Relaxed structures from a DFT study of SiMe3Cl adsorbed on GaN(0001), with NH2 on three in four of the top Ga atoms and NH3 on the rest

They can include metastable forms and reference structures, such as a clean host or a free molecule. Learned potentials proposed many of the starting structures, and made any amorphous part.

A slab (C3ClGa48H45N60Si), relaxed in r2SCAN+rVV10 with the first 57 atoms held:
158
Lattice="11.0056 0 0 -5.5028 9.5311 0 0 0 33" pbc="T T F"
H 1.828 0.011 5
H -0.904 1.588 5
H 1.828 3.165 5
H 7.331 3.188 5
H 4.598 4.766 5
H 7.33 6.342 5
H 1.827 6.365 5
H -0.904 7.942 5
H 1.828 9.52 5
N 7.339 0.003 6.02
N 4.586 1.588 5.954
N 10.085 1.588 6.02
N 1.836 3.18 6.02
N 7.339 3.174 6.02
N -0.917 4.766 5.954
N 4.582 4.766 6.02
N -3.667 6.357 6.02
N 1.836 6.351 6.02
N -0.921 7.942 6.02
N 4.586 7.943 5.954
N -3.667 9.528 6.02
Ga 3.708 0.068 6.603
Ga 0.917 1.588 6.64
Ga 6.341 1.589 6.604
Ga 3.708 3.109 6.603
Ga -1.795 3.245 6.604
Ga 0.839 4.766 6.603
Ga 6.42 4.766 6.64
Ga -1.795 6.286 6.603
Ga 3.708 6.422 6.603
Ga 0.917 7.943 6.64
Ga 6.342 7.943 6.603
Ga 3.708 9.463 6.604
N 3.668 0 8.56
N 9.171 0 8.56
N 0.917 1.589 8.56
N 6.42 1.589 8.56
N -1.834 3.177 8.56
N 3.668 3.177 8.56
N 0.917 4.766 8.56
N 6.42 4.766 8.56
N -1.834 6.354 8.56
N 3.668 6.354 8.56
N -4.586 7.943 8.56
N 0.917 7.943 8.56
Ga 1.834 0 9.198
Ga 7.337 0 9.198
Ga -0.917 1.589 9.198
Ga 4.586 1.589 9.198
Ga 1.834 3.177 9.198
Ga 7.337 3.177 9.198
Ga -0.917 4.766 9.198
Ga 4.586 4.766 9.198
Ga -3.668 6.354 9.198
Ga 1.834 6.354 9.198
Ga -0.917 7.943 9.198
Ga 4.586 7.943 9.198
N 1.836 0.003 11.144
N -0.913 1.586 11.137
N 4.587 1.587 11.146
N 1.83 3.173 11.136
N 7.337 3.183 11.138
N -0.919 4.766 11.146
N 4.592 4.765 11.136
N 1.832 6.36 11.136
N 7.334 6.353 11.144
N -0.915 7.939 11.144
N 4.587 7.944 11.147
N 1.83 9.528 11.138
Ga 9.165 0.004 11.782
Ga 0.917 1.588 11.802
Ga 6.428 1.592 11.782
Ga 3.665 3.182 11.776
Ga 9.171 3.169 11.782
Ga 0.922 4.768 11.776
Ga 6.421 4.766 11.805
Ga 3.667 6.348 11.777
Ga -1.84 6.356 11.792
Ga -4.581 7.946 11.791
Ga 0.917 7.944 11.804
Ga -1.833 9.525 11.79
N 9.157 0.004 13.725
N 0.917 1.587 13.74
N 6.433 1.599 13.724
N 3.663 3.184 13.714
N 9.175 3.162 13.724
N 0.925 4.769 13.714
N 6.422 4.767 13.744
N 3.665 6.343 13.716
N -1.846 6.351 13.745
N 0.916 7.944 13.743
N -4.583 7.954 13.744
N -1.824 9.523 13.742
Ga 4.592 1.6 14.284
Ga -0.91 4.755 14.286
Ga 4.573 7.939 14.284
Ga 1.846 0.014 14.4
Ga 7.324 0.002 14.4
Ga 10.094 1.575 14.396
Ga 1.831 3.182 14.387
Ga 7.346 3.188 14.399
Ga 4.586 4.76 14.395
Ga 1.837 6.356 14.394
Ga 7.32 6.357 14.409
Ga -0.91 7.927 14.407
N 7.188 0.073 16.315
N 1.969 0.174 16.301
N 10.112 1.427 16.315
N 4.645 1.681 16.278
N 1.732 3.188 16.301
N 7.475 3.268 16.315
N -0.86 4.669 16.278
N 4.613 4.66 16.308
N 1.901 6.428 16.307
N 7.113 6.392 16.307
N -0.851 7.727 16.306
N 4.465 7.931 16.277
H 4.682 2.684 16.546
H -0.015 4.13 16.544
H 3.572 7.466 16.538
H 5.49 1.171 16.587
H 3.792 1.255 16.648
H 1.849 2.202 16.553
H -1.725 4.197 16.59
H 5.404 5.243 16.592
H -0.793 5.622 16.647
H 1 6.822 16.589
H 5.255 7.396 16.648
H 4.487 8.914 16.59
H 8.052 0.44 16.705
H -0.067 1.907 16.663
H 9.347 1.978 16.699
H 7.366 2.332 16.697
H 2.557 3.63 16.697
H 6.667 3.763 16.68
H 3.813 5.15 16.699
H 1.877 5.49 16.698
H -3.662 7.276 16.742
H -1.749 7.489 16.71
H 1.648 8.657 16.682
H -2.898 9.043 16.73
H 1.082 0.098 16.787
H 7.592 5.664 16.825
H -0.482 8.512 16.831
H 10.797 0.301 18.677
H 2.421 1.802 18.67
Cl -2.808 8.037 19.372
C 10.912 0.031 19.729
C 2.517 1.664 19.749
H 4.982 8.568 19.879
H 3.578 1.657 20.003
H 2.057 2.529 20.235
Si 1.678 0.097 20.283
H 10.317 0.742 20.31
C -3.676 9.348 22.115
H -4.133 8.401 22.406
H -2.631 9.329 22.427
H 1.324 0.618 22.664

A slab (C3ClGa48H45N60Si), relaxed in r2SCAN+rVV10 with the first 57 atoms held:
158
Lattice="11.0056 0 0 -5.5028 9.5311 0 0 0 33" pbc="T T F"
H 1.828 0.011 5
H -0.904 1.588 5
H 1.828 3.165 5
H 7.331 3.188 5
H 4.598 4.766 5
H 7.33 6.342 5
H 1.827 6.365 5
H -0.904 7.942 5
H 1.828 9.52 5
N 7.339 0.003 6.02
N 4.586 1.588 5.954
N 10.085 1.588 6.02
N 1.836 3.18 6.02
N 7.339 3.174 6.02
N -0.917 4.766 5.954
N 4.582 4.766 6.02
N -3.667 6.357 6.02
N 1.836 6.351 6.02
N -0.921 7.942 6.02
N 4.586 7.943 5.954
N -3.667 9.528 6.02
Ga 3.708 0.068 6.603
Ga 0.917 1.588 6.64
Ga 6.341 1.589 6.604
Ga 3.708 3.109 6.603
Ga -1.795 3.245 6.604
Ga 0.839 4.766 6.603
Ga 6.42 4.766 6.64
Ga -1.795 6.286 6.603
Ga 3.708 6.422 6.603
Ga 0.917 7.943 6.64
Ga 6.342 7.943 6.603
Ga 3.708 9.463 6.604
N 3.668 0 8.56
N 9.171 0 8.56
N 0.917 1.589 8.56
N 6.42 1.589 8.56
N -1.834 3.177 8.56
N 3.668 3.177 8.56
N 0.917 4.766 8.56
N 6.42 4.766 8.56
N -1.834 6.354 8.56
N 3.668 6.354 8.56
N -4.586 7.943 8.56
N 0.917 7.943 8.56
Ga 1.834 0 9.198
Ga 7.337 0 9.198
Ga -0.917 1.589 9.198
Ga 4.586 1.589 9.198
Ga 1.834 3.177 9.198
Ga 7.337 3.177 9.198
Ga -0.917 4.766 9.198
Ga 4.586 4.766 9.198
Ga -3.668 6.354 9.198
Ga 1.834 6.354 9.198
Ga -0.917 7.943 9.198
Ga 4.586 7.943 9.198
N 1.835 0.003 11.144
N -0.912 1.586 11.137
N 4.586 1.587 11.146
N 1.83 3.172 11.136
N 7.337 3.183 11.138
N -0.919 4.766 11.146
N 4.592 4.764 11.137
N 1.832 6.359 11.136
N 7.334 6.353 11.144
N -0.916 7.94 11.144
N 4.587 7.944 11.145
N 1.829 9.529 11.137
Ga 9.165 0.004 11.78
Ga 0.916 1.588 11.804
Ga 6.426 1.593 11.783
Ga 3.664 3.181 11.778
Ga 9.171 3.169 11.783
Ga 0.923 4.766 11.777
Ga 6.421 4.766 11.805
Ga 3.667 6.348 11.776
Ga -1.84 6.355 11.791
Ga -4.581 7.946 11.79
Ga 0.916 7.943 11.801
Ga -1.834 9.526 11.792
N 9.156 0.005 13.721
N 0.916 1.586 13.742
N 6.429 1.599 13.725
N 3.661 3.184 13.717
N 9.174 3.161 13.725
N 0.926 4.766 13.715
N 6.422 4.766 13.745
N -1.846 6.349 13.745
N 3.666 6.344 13.714
N 0.915 7.943 13.739
N -4.585 7.952 13.742
N -1.826 9.524 13.745
Ga 4.588 1.601 14.29
Ga -0.909 4.754 14.286
Ga 4.572 7.941 14.283
Ga 1.842 0.012 14.405
Ga 7.323 0.001 14.393
Ga 10.093 1.575 14.399
Ga 1.83 3.178 14.395
Ga 7.346 3.188 14.401
Ga 4.585 4.761 14.393
Ga 1.839 6.354 14.388
Ga 7.32 6.356 14.407
Ga -0.91 7.926 14.403
N 7.203 0.069 16.311
N 1.968 0.167 16.3
N 10.095 1.418 16.314
N 4.648 1.701 16.282
N 1.729 3.198 16.308
N 7.479 3.274 16.316
N -0.856 4.664 16.279
N 4.622 4.67 16.307
N 1.893 6.437 16.302
N 7.121 6.41 16.31
N -0.836 7.738 16.304
N 4.471 7.937 16.276
H 4.695 2.707 16.539
H -0.008 4.122 16.541
H 3.58 7.475 16.54
H 5.491 1.194 16.594
H 1.839 2.219 16.588
H -1.722 4.193 16.59
H 5.411 5.258 16.587
H 0.978 6.824 16.554
H 5.263 7.401 16.643
H 4.496 8.922 16.589
H 8.082 0.429 16.675
H 3.802 1.289 16.68
H -0.069 1.853 16.682
H 9.35 1.992 16.701
H 7.377 2.339 16.703
H 2.551 3.646 16.705
H 6.67 3.768 16.683
H 3.82 5.151 16.703
H 1.869 5.502 16.7
H -0.786 5.613 16.653
H -3.638 7.31 16.704
H -1.731 7.503 16.716
H 1.674 8.646 16.665
H -2.849 9.09 16.73
H 1.107 0.09 16.828
H 7.618 5.694 16.828
H -0.482 8.544 16.808
H 6.734 0.796 18.71
H 0.733 7.306 18.745
Cl -1.906 9.331 19.359
C 6.56 0.856 19.787
C 0.55 7.351 19.82
H 6.14 1.838 20.015
H -0.167 6.566 20.074
H 7.528 0.775 20.289
H 1.492 7.125 20.328
Si -0.075 9.022 20.333
C -0.433 9.092 22.156
H 4.652 0.528 22.439
H -1.147 8.318 22.446
H 0.484 8.938 22.73

A slab (C3ClGa48H45N60Si), relaxed in r2SCAN+rVV10 with the first 57 atoms held:
158
Lattice="11.0056 0 0 -5.5028 9.5311 0 0 0 33" pbc="T T F"
H 1.828 0.011 5
H -0.904 1.588 5
H 1.828 3.165 5
H 7.331 3.188 5
H 4.598 4.766 5
H 7.33 6.342 5
H 1.827 6.365 5
H -0.904 7.942 5
H 1.828 9.52 5
N 7.339 0.003 6.02
N 4.586 1.588 5.954
N 10.085 1.588 6.02
N 1.836 3.18 6.02
N 7.339 3.174 6.02
N -0.917 4.766 5.954
N 4.582 4.766 6.02
N -3.667 6.357 6.02
N 1.836 6.351 6.02
N -0.921 7.942 6.02
N 4.586 7.943 5.954
N -3.667 9.528 6.02
Ga 3.708 0.068 6.603
Ga 0.917 1.588 6.64
Ga 6.341 1.589 6.604
Ga 3.708 3.109 6.603
Ga -1.795 3.245 6.604
Ga 0.839 4.766 6.603
Ga 6.42 4.766 6.64
Ga -1.795 6.286 6.603
Ga 3.708 6.422 6.603
Ga 0.917 7.943 6.64
Ga 6.342 7.943 6.603
Ga 3.708 9.463 6.604
N 3.668 0 8.56
N 9.171 0 8.56
N 0.917 1.589 8.56
N 6.42 1.589 8.56
N -1.834 3.177 8.56
N 3.668 3.177 8.56
N 0.917 4.766 8.56
N 6.42 4.766 8.56
N -1.834 6.354 8.56
N 3.668 6.354 8.56
N -4.586 7.943 8.56
N 0.917 7.943 8.56
Ga 1.834 0 9.198
Ga 7.337 0 9.198
Ga -0.917 1.589 9.198
Ga 4.586 1.589 9.198
Ga 1.834 3.177 9.198
Ga 7.337 3.177 9.198
Ga -0.917 4.766 9.198
Ga 4.586 4.766 9.198
Ga -3.668 6.354 9.198
Ga 1.834 6.354 9.198
Ga -0.917 7.943 9.198
Ga 4.586 7.943 9.198
N 1.835 0.003 11.144
N -0.912 1.586 11.137
N 4.587 1.586 11.146
N 1.83 3.172 11.136
N 7.337 3.183 11.138
N -0.919 4.766 11.146
N 4.592 4.765 11.136
N 1.832 6.361 11.136
N 7.334 6.354 11.144
N -0.915 7.94 11.145
N 4.587 7.944 11.146
N 1.829 9.528 11.138
Ga 9.165 0.004 11.782
Ga 0.916 1.587 11.803
Ga 6.428 1.593 11.782
Ga 3.665 3.181 11.775
Ga 9.171 3.169 11.782
Ga 0.923 4.768 11.776
Ga 6.422 4.766 11.804
Ga 3.666 6.349 11.777
Ga -1.84 6.356 11.792
Ga -4.582 7.946 11.791
Ga 0.917 7.944 11.804
Ga -1.834 9.525 11.791
N 9.157 0.005 13.723
N 0.917 1.586 13.741
N 6.433 1.6 13.723
N 3.664 3.184 13.713
N 9.175 3.162 13.724
N 0.926 4.769 13.714
N 6.422 4.767 13.744
N 3.665 6.345 13.715
N -1.845 6.35 13.745
N 0.916 7.944 13.744
N -4.585 7.953 13.744
N -1.827 9.523 13.745
Ga 4.591 1.599 14.283
Ga -0.909 4.754 14.285
Ga 4.571 7.941 14.285
Ga 1.843 0.012 14.407
Ga 7.324 0.002 14.4
Ga 10.094 1.576 14.399
Ga 1.832 3.18 14.385
Ga 7.346 3.188 14.4
Ga 4.585 4.762 14.39
Ga 1.837 6.356 14.394
Ga 7.32 6.356 14.406
Ga -0.91 7.927 14.408
N 7.192 0.085 16.313
N 1.959 0.173 16.304
N 10.104 1.425 16.314
N 4.66 1.697 16.27
N 1.748 3.187 16.301
N 7.482 3.279 16.315
N -0.854 4.669 16.278
N 4.61 4.673 16.306
N 1.906 6.423 16.308
N 7.116 6.412 16.309
N -0.846 7.731 16.308
N 4.464 7.941 16.278
H 1.869 2.199 16.547
H 4.703 2.704 16.519
H -0.011 4.127 16.544
H 3.572 7.478 16.54
H 5.505 1.191 16.586
H -1.721 4.199 16.59
H 5.407 5.251 16.588
H -0.783 5.622 16.644
H 1.011 6.827 16.595
H 5.253 7.406 16.649
H 4.488 8.926 16.59
H 8.062 0.444 16.698
H 3.818 1.284 16.674
H -0.063 1.873 16.675
H 9.353 1.99 16.702
H 7.368 2.346 16.706
H 2.581 3.629 16.683
H 6.682 3.786 16.684
H 3.814 5.182 16.684
H 1.87 5.483 16.692
H -3.655 7.321 16.693
H -1.749 7.509 16.709
H 1.636 8.675 16.693
H 1.092 0.104 16.824
H 7.628 5.71 16.832
H -0.475 8.521 16.824
H -2.86 9.11 16.755
H 4.379 3.35 18.692
H 1.505 2.323 18.762
Cl -1.575 9.502 19.326
C 4.52 3.082 19.741
C 1.597 2.096 19.826
H 5.56 2.779 19.876
H 0.947 1.251 20.058
Si 3.358 1.742 20.295
H 4.353 3.985 20.336
H 1.232 2.965 20.382
C 3.531 1.407 22.116
H 2.885 0.585 22.428
H 4.559 1.145 22.372
H 3.254 2.294 22.692

A slab (C3ClGa48H45N60Si), relaxed in r2SCAN+rVV10 with the first 57 atoms held:
158
Lattice="11.0056 0 0 -5.5028 9.5311 0 0 0 33" pbc="T T F"
H 1.828 0.011 5
H -0.904 1.588 5
H 1.828 3.165 5
H 7.331 3.188 5
H 4.598 4.766 5
H 7.33 6.342 5
H 1.827 6.365 5
H -0.904 7.942 5
H 1.828 9.52 5
N 7.339 0.003 6.02
N 4.586 1.588 5.954
N 10.085 1.588 6.02
N 1.836 3.18 6.02
N 7.339 3.174 6.02
N -0.917 4.766 5.954
N 4.582 4.766 6.02
N -3.667 6.357 6.02
N 1.836 6.351 6.02
N -0.921 7.942 6.02
N 4.586 7.943 5.954
N -3.667 9.528 6.02
Ga 3.708 0.068 6.603
Ga 0.917 1.588 6.64
Ga 6.341 1.589 6.604
Ga 3.708 3.109 6.603
Ga -1.795 3.245 6.604
Ga 0.839 4.766 6.603
Ga 6.42 4.766 6.64
Ga -1.795 6.286 6.603
Ga 3.708 6.422 6.603
Ga 0.917 7.943 6.64
Ga 6.342 7.943 6.603
Ga 3.708 9.463 6.604
N 3.668 0 8.56
N 9.171 0 8.56
N 0.917 1.589 8.56
N 6.42 1.589 8.56
N -1.834 3.177 8.56
N 3.668 3.177 8.56
N 0.917 4.766 8.56
N 6.42 4.766 8.56
N -1.834 6.354 8.56
N 3.668 6.354 8.56
N -4.586 7.943 8.56
N 0.917 7.943 8.56
Ga 1.834 0 9.198
Ga 7.337 0 9.198
Ga -0.917 1.589 9.198
Ga 4.586 1.589 9.198
Ga 1.834 3.177 9.198
Ga 7.337 3.177 9.198
Ga -0.917 4.766 9.198
Ga 4.586 4.766 9.198
Ga -3.668 6.354 9.198
Ga 1.834 6.354 9.198
Ga -0.917 7.943 9.198
Ga 4.586 7.943 9.198
N 1.836 0.003 11.144
N -0.912 1.585 11.137
N 4.587 1.587 11.146
N 1.831 3.172 11.136
N 7.337 3.183 11.137
N -0.919 4.767 11.146
N 4.592 4.765 11.137
N 1.832 6.36 11.136
N 7.333 6.354 11.144
N -0.915 7.941 11.144
N 4.587 7.944 11.146
N 1.829 9.528 11.137
Ga 9.164 0.004 11.781
Ga 0.917 1.587 11.802
Ga 6.427 1.592 11.782
Ga 3.665 3.182 11.777
Ga 9.171 3.169 11.781
Ga 0.924 4.767 11.776
Ga 6.421 4.765 11.805
Ga 3.667 6.348 11.778
Ga -1.84 6.357 11.79
Ga -4.581 7.946 11.792
Ga 0.917 7.944 11.804
Ga -1.833 9.526 11.791
N 9.156 0.004 13.723
N 0.919 1.586 13.741
N 6.432 1.599 13.724
N 3.662 3.185 13.715
N 9.175 3.161 13.722
N 0.927 4.768 13.714
N 6.422 4.765 13.744
N 3.665 6.344 13.716
N -1.846 6.352 13.743
N 0.915 7.944 13.743
N -4.583 7.954 13.745
N -1.825 9.525 13.744
Ga 4.592 1.602 14.286
Ga -0.91 4.757 14.279
Ga 4.572 7.94 14.286
Ga 1.845 0.014 14.405
Ga 7.324 0.002 14.399
Ga 10.095 1.574 14.395
Ga 1.831 3.179 14.389
Ga 7.347 3.187 14.4
Ga 4.586 4.762 14.395
Ga 1.837 6.357 14.394
Ga 7.32 6.355 14.407
Ga -0.911 7.929 14.407
N 7.187 0.074 16.314
N 1.993 0.163 16.309
N 10.103 1.413 16.31
N 4.646 1.694 16.278
N 1.736 3.194 16.305
N 7.49 3.256 16.317
N -0.857 4.65 16.268
N 4.615 4.665 16.309
N 1.902 6.429 16.308
N 7.116 6.404 16.306
N -0.841 7.737 16.303
N 4.465 7.934 16.277
H 4.692 2.699 16.54
H -0.009 4.102 16.512
H 3.571 7.474 16.538
H 5.485 1.178 16.59
H 3.787 1.28 16.65
H 1.846 2.214 16.581
H -1.722 4.175 16.578
H 5.412 5.24 16.592
H 0.997 6.819 16.588
H 5.252 7.394 16.647
H 4.492 8.919 16.591
H 8.054 0.438 16.702
H -0.071 1.865 16.681
H 9.341 1.974 16.684
H 7.345 2.323 16.695
H 2.568 3.636 16.688
H 6.71 3.785 16.697
H 3.821 5.163 16.7
H 1.883 5.491 16.698
H -0.784 5.587 16.67
H -3.654 7.309 16.696
H -1.708 7.443 16.734
H 1.645 8.657 16.678
H -2.84 9.038 16.694
H 1.128 0.073 16.83
H 7.623 5.708 16.84
H -0.471 8.515 16.836
H 0.882 4.295 18.595
H 9.133 2.924 18.776
Cl -2.014 6.158 19.362
C 0.821 4.686 19.614
H 1.218 5.704 19.615
C 9.239 3.033 19.857
H -1.195 2.178 20.228
H 1.474 4.069 20.238
H 8.239 2.992 20.294
Si -0.912 4.627 20.278
C -0.952 4.98 22.103
H -0.477 5.936 22.328
H -1.977 5.015 22.476
H -0.418 4.201 22.652
